Relaxed structures: R-3m Ba3P2O8(0001) on P3221 SiO2(10-10)

2 cells of Ba3P2O8(0001) on 2 of SiO2(10-10), with [1-210] along [0001]; the film is strained by +0.9% and −3.5% in the plane and +1.2% along its normal. The learned potential PET-MAD placed the film on the substrate, for up to three pairs of terminations. DFT then relaxed up to 6 Å on each side of the interface, with the rest of the substrate held and the rest of the film rigid, and the same atoms of each slab alone.

The interface (18 Ba, 108 O, 12 P and 30 Si atoms), relaxed in r2SCAN+rVV10:
168
Lattice="0 5.3827 0 -9.748 0 0 0 0 56" pbc="T T F"
O -5.275 4.505 6.617
O -0.401 4.505 6.617
Si -4.905 3.753 7.868
Si -0.031 3.753 7.868
O -5.613 2.419 8.41
O -0.739 2.419 8.41
O -8.673 4.196 8.964
O -3.799 4.196 8.964
O -7.62 1.178 9.554
O -2.746 1.178 9.554
Si -6.153 1.794 9.8
Si -1.279 1.794 9.8
Si -8.588 5.38 10.075
Si -3.714 5.38 10.075
O -5.193 0.599 10.306
O -0.319 0.599 10.306
O -6.186 2.972 10.902
O -1.312 2.972 10.902
O -8.052 4.76 11.459
O -3.178 4.76 11.459
Si -7.129 3.579 12.062
Si -2.255 3.579 12.062
O -8.072 2.396 12.626
O -3.198 2.396 12.626
O -6.204 4.193 13.227
O -1.33 4.193 13.227
O -5.219 1.19 13.795
O -0.345 1.19 13.795
Si -8.616 1.794 14.021
Si -3.742 1.794 14.021
Si -6.179 0 14.321
Si -1.305 0 14.321
O -7.656 0.604 14.547
O -2.782 0.604 14.547
O -8.641 2.984 15.115
O -3.767 2.984 15.115
O -5.636 4.779 15.713
O -0.762 4.779 15.713
Si -9.575 3.588 16.282
Si -4.701 3.588 16.282
O -5.636 2.398 16.85
O -0.762 2.398 16.85
O -8.641 4.193 17.448
O -3.767 4.193 17.448
O -7.656 1.19 18.016
O -2.782 1.19 18.016
Si -6.179 1.794 18.242
Si -1.305 1.794 18.242
Si -8.616 0 18.542
Si -3.742 0 18.542
O -5.219 0.604 18.768
O -0.345 0.604 18.768
O -6.204 2.984 19.336
O -1.33 2.984 19.336
O -8.073 4.779 19.934
O -3.199 4.779 19.934
Si -7.138 3.588 20.503
Si -2.264 3.588 20.503
O -8.073 2.398 21.071
O -3.199 2.398 21.071
O -6.204 4.193 21.669
O -1.33 4.193 21.669
O -5.219 1.19 22.237
O -0.345 1.19 22.237
Si -8.616 1.794 22.463
Si -3.742 1.794 22.463
Si -6.19 0.004 22.753
Si -1.296 5.376 22.777
O -7.662 0.596 22.976
O -2.781 0.612 23.017
O -3.733 3.033 23.492
O -8.637 2.971 23.594
O -5.655 4.759 24.15
O -0.763 4.75 24.16
Si -4.744 3.522 24.631
Si -9.591 3.561 24.779
O -5.571 2.234 25.106
O -0.761 2.332 25.296
O -3.782 4.116 25.818
O -8.758 4.185 26.023
O -7.625 1.117 26.261
Si -3.854 0.108 26.565
O -2.624 1.031 26.593
Si -6.234 1.874 26.569
Si -1.241 1.97 26.82
Si -8.578 0.063 27.032
O -5.22 0.608 27.126
O -0.237 0.798 27.387
O -6.169 3.02 27.602
O -1.54 3.213 27.702
O -7.922 5.078 28.467
Ba -1.252 4.582 29.8
Ba -5.871 1.95 29.89
P -7.734 4.606 30.004
O -8.352 3.229 30.136
O -6.242 4.631 30.302
O -3.496 0.668 30.481
O -1.344 1.924 30.637
O -3.518 3.165 30.562
O -8.477 0.259 30.823
P -2.805 1.908 31.088
Ba -9.326 2.04 32.443
Ba -4.376 4.639 32.501
O -2.923 1.864 32.636
O -6.149 2.061 32.635
O -1.074 4.581 32.628
P -6.101 1.994 34.164
P -1.149 4.649 34.154
O -0.424 0.535 34.674
O -5.392 0.712 34.658
O -7.562 1.984 34.699
O -5.371 3.237 34.729
O -2.621 4.659 34.651
O -0.422 3.414 34.751
Ba -2.843 1.975 35.241
Ba -7.717 4.667 35.241
Ba -9.35 1.973 36.995
Ba -4.476 4.665 36.995
O -1.962 0.535 37.528
O -6.828 0.723 37.524
O -6.836 3.227 37.528
O -1.954 3.414 37.524
O -4.647 1.969 37.573
O -9.521 4.66 37.573
P -6.113 1.975 38.078
P -1.239 4.666 38.078
O -6.143 1.975 39.611
Ba -2.848 1.974 39.643
Ba -7.721 4.666 39.643
O -1.269 4.666 39.611
O -9.294 1.97 39.676
O -4.42 4.661 39.676
P -9.326 1.972 41.209
P -4.452 4.663 41.209
O -1.046 1.981 41.712
O -5.92 4.672 41.712
O -3.737 0.532 41.763
O -8.606 0.72 41.761
O -8.611 3.224 41.763
O -3.732 3.411 41.761
Ba -6.092 1.975 42.293
Ba -1.218 4.667 42.293
Ba -2.851 1.973 44.047
Ba -7.725 4.665 44.047
O -5.212 0.535 44.58
O -0.329 0.723 44.575
O -7.896 1.969 44.624
O -0.338 3.227 44.58
O -5.203 3.414 44.575
O -3.022 4.66 44.624
P -9.363 1.975 45.122
P -4.489 4.666 45.122
O -9.393 1.974 46.661
Ba -6.119 1.978 46.716
O -2.785 1.966 46.693
O -7.659 4.658 46.693
O -4.519 4.665 46.661
Ba -1.245 4.67 46.716
P -2.842 1.974 48.234
P -7.716 4.665 48.234
O -4.31 1.974 48.725
O -9.184 4.665 48.725
O -7.016 0.535 48.8
O -2.138 0.728 48.808
O -2.142 3.226 48.8
O -7.012 3.419 48.808
Ba -9.377 1.975 49.224
Ba -4.503 4.666 49.224

The strained slab of R-3m Ba3P2O8(0001) alone (18 Ba, 48 O and 12 P atoms), relaxed in r2SCAN+rVV10:
78
Lattice="0 5.3827 0 -9.748 0 0 0 0 33.6" pbc="T T F"
Ba -9.273 0.739 7.228
Ba -4.399 3.43 7.229
O -2.034 1.989 7.62
O -6.907 2.18 7.621
O -6.908 4.68 7.619
O -2.033 4.872 7.621
O -4.204 0.738 7.713
O -9.078 3.429 7.711
P -2.732 0.739 8.195
P -7.606 3.43 8.194
Ba -6.021 0.737 9.724
O -2.662 0.74 9.735
O -7.538 3.432 9.735
Ba -1.146 3.43 9.724
O -9.278 0.74 9.782
O -4.405 3.432 9.782
P -9.253 0.739 11.323
P -4.379 3.43 11.323
O -7.787 0.739 11.824
O -2.913 3.43 11.824
O -0.223 1.994 11.864
O -5.098 2.174 11.862
O -5.098 4.685 11.864
O -0.224 4.866 11.862
Ba -2.724 0.739 12.395
Ba -7.598 3.43 12.395
Ba -5.965 0.737 14.149
Ba -1.091 3.428 14.149
O -0.92 0.732 14.726
O -8.478 1.991 14.682
O -3.613 2.178 14.678
O -5.794 3.424 14.726
O -3.604 4.682 14.682
O -8.487 4.869 14.678
P -9.201 0.739 15.231
P -4.327 3.43 15.231
O -9.172 0.739 16.765
O -6.02 0.734 16.829
Ba -2.719 0.738 16.797
Ba -7.593 3.43 16.797
O -4.298 3.43 16.765
O -1.146 3.425 16.829
P -5.988 0.735 18.363
P -1.114 3.427 18.363
O -4.521 0.744 18.866
O -6.703 1.987 18.916
O -1.835 2.175 18.915
O -9.395 3.436 18.866
O -1.829 4.679 18.916
O -6.709 4.866 18.915
Ba -9.222 0.739 19.446
Ba -4.348 3.43 19.446
Ba -2.715 0.737 21.2
Ba -7.589 3.428 21.2
O -5.229 1.991 21.734
O -0.363 2.178 21.729
O -0.355 4.682 21.734
O -5.237 4.869 21.729
O -7.418 0.732 21.778
O -2.545 3.424 21.778
P -5.951 0.739 22.276
P -1.077 3.43 22.276
O -5.921 0.737 23.815
O -2.782 0.73 23.847
O -7.656 3.421 23.847
O -1.047 3.429 23.815
Ba -9.195 0.742 23.87
Ba -4.321 3.434 23.87
P -2.725 0.738 25.388
P -7.599 3.429 25.388
O -1.257 0.737 25.879
O -6.131 3.429 25.879
O -3.424 1.99 25.953
O -8.302 2.183 25.961
O -8.298 4.681 25.953
O -3.428 4.874 25.961
Ba -5.938 0.738 26.378
Ba -1.064 3.43 26.378

The interface (18 Ba, 108 O, 12 P and 30 Si atoms), relaxed in r2SCAN+rVV10:
168
Lattice="0 5.3827 0 -9.748 0 0 0 0 56" pbc="T T F"
O -8.764 3.945 7.393
O -3.89 3.945 7.393
O -6.995 0.761 7.631
O -2.122 0.761 7.631
Si -8.28 5.165 8.182
Si -3.406 5.165 8.182
Si -5.91 1.584 8.4
Si -1.036 1.584 8.4
O -9.342 1.032 8.488
O -4.468 1.032 8.488
O -6.19 2.802 9.344
O -1.316 2.802 9.344
O -7.778 4.863 9.746
O -2.904 4.863 9.746
Si -7.112 3.586 10.442
Si -2.238 3.586 10.442
O -8.122 2.469 11.017
O -3.248 2.469 11.017
O -6.176 4.16 11.628
O -1.302 4.16 11.628
O -5.216 1.18 12.151
O -0.342 1.18 12.151
Si -8.619 1.802 12.396
Si -3.745 1.802 12.396
Si -6.179 0 12.697
Si -1.305 0 12.697
O -7.656 0.604 12.923
O -2.782 0.604 12.923
O -8.641 2.984 13.491
O -3.767 2.984 13.491
O -5.636 4.779 14.089
O -0.762 4.779 14.089
Si -9.575 3.588 14.657
Si -4.701 3.588 14.657
O -5.636 2.398 15.226
O -0.762 2.398 15.226
O -8.641 4.193 15.824
O -3.767 4.193 15.824
O -7.656 1.19 16.392
O -2.782 1.19 16.392
Si -6.179 1.794 16.618
Si -1.305 1.794 16.618
Si -8.616 0 16.918
Si -3.742 0 16.918
O -5.219 0.604 17.144
O -0.345 0.604 17.144
O -6.204 2.984 17.712
O -1.33 2.984 17.712
O -8.073 4.779 18.31
O -3.199 4.779 18.31
Si -7.138 3.588 18.878
Si -2.264 3.588 18.878
O -8.073 2.398 19.447
O -3.199 2.398 19.447
O -6.204 4.193 20.045
O -1.33 4.193 20.045
O -5.219 1.19 20.613
O -0.345 1.19 20.613
Si -8.616 1.794 20.839
Si -3.742 1.794 20.839
Si -6.179 0 21.139
Si -1.305 0 21.139
O -7.656 0.604 21.365
O -2.782 0.604 21.365
O -8.641 2.984 21.933
O -3.767 2.984 21.933
O -5.574 4.808 22.532
O -0.802 4.763 22.53
Si -9.661 3.523 23.049
Si -4.791 3.507 23.083
O -0.878 2.263 23.404
O -5.894 2.388 23.479
O -8.868 4.069 24.331
O -3.953 3.827 24.44
O -7.919 1.107 24.551
O -2.971 1.116 24.663
Si -1.476 1.77 24.808
Si -6.522 1.832 24.866
Si -8.849 0.008 25.284
O -0.594 0.608 25.469
O -5.51 0.688 25.451
O -1.714 3.132 25.7
Si -3.994 0.88 25.913
Si -3.264 3.566 25.878
O -6.606 3.015 25.965
O -3.903 2.306 26.742
O -8.31 4.867 26.705
O -3.502 4.934 26.74
Si -7.771 3.35 27.083
O -8.866 2.253 27.172
O -7.006 3.701 28.535
Ba -9.581 0.625 29.014
Ba -4.313 3.388 29.4
O -7.267 1.576 29.806
O -2.081 1.915 29.911
P -7.576 3.059 29.93
O -2.114 4.796 29.945
O -4.253 0.692 30.034
O -9.054 3.386 29.991
P -2.779 0.682 30.512
O -6.743 3.688 31.036
Ba -5.983 0.72 31.96
O -2.676 0.699 32.048
Ba -1.169 3.358 31.964
O -9.203 0.743 32.05
O -4.184 3.367 32.084
P -9.193 0.707 33.575
P -4.293 3.388 33.606
O -7.72 0.705 34.096
O -5.067 2.145 34.121
O -5.064 4.638 34.105
O -0.142 4.816 34.115
O -0.15 1.959 34.155
O -2.861 3.392 34.207
Ba -2.665 0.703 34.674
Ba -7.539 3.394 34.674
Ba -5.906 0.7 36.428
Ba -1.032 3.392 36.428
O -0.861 0.696 37.005
O -8.42 1.954 36.961
O -3.554 2.141 36.956
O -5.735 3.387 37.005
O -3.546 4.646 36.961
O -8.428 4.833 36.956
P -9.143 0.702 37.51
P -4.269 3.394 37.51
O -9.113 0.702 39.044
O -4.239 3.394 39.044
O -5.962 0.697 39.108
Ba -2.66 0.702 39.076
Ba -7.535 3.393 39.076
O -1.088 3.389 39.108
P -5.929 0.699 40.642
P -1.056 3.39 40.642
O -4.463 0.708 41.145
O -9.337 3.399 41.145
O -6.645 1.951 41.196
O -1.776 2.138 41.194
O -1.771 4.642 41.196
O -6.65 4.83 41.194
Ba -9.164 0.703 41.725
Ba -4.29 3.394 41.725
Ba -2.657 0.7 43.479
Ba -7.531 3.392 43.479
O -5.17 1.954 44.013
O -0.305 2.141 44.008
O -0.296 4.646 44.013
O -5.179 4.833 44.008
O -7.36 0.696 44.057
O -2.486 3.387 44.057
P -5.893 0.702 44.555
P -1.019 3.394 44.555
Ba -9.137 0.706 46.149
O -5.863 0.701 46.094
O -2.723 0.694 46.126
O -7.597 3.385 46.126
Ba -4.263 3.397 46.149
O -0.989 3.392 46.094
P -2.666 0.701 47.667
P -7.54 3.393 47.667
O -1.198 0.701 48.158
O -3.366 1.953 48.233
O -8.244 2.146 48.24
O -6.072 3.392 48.158
O -8.24 4.645 48.233
O -3.37 4.837 48.24
Ba -5.879 0.702 48.657
Ba -1.005 3.393 48.657
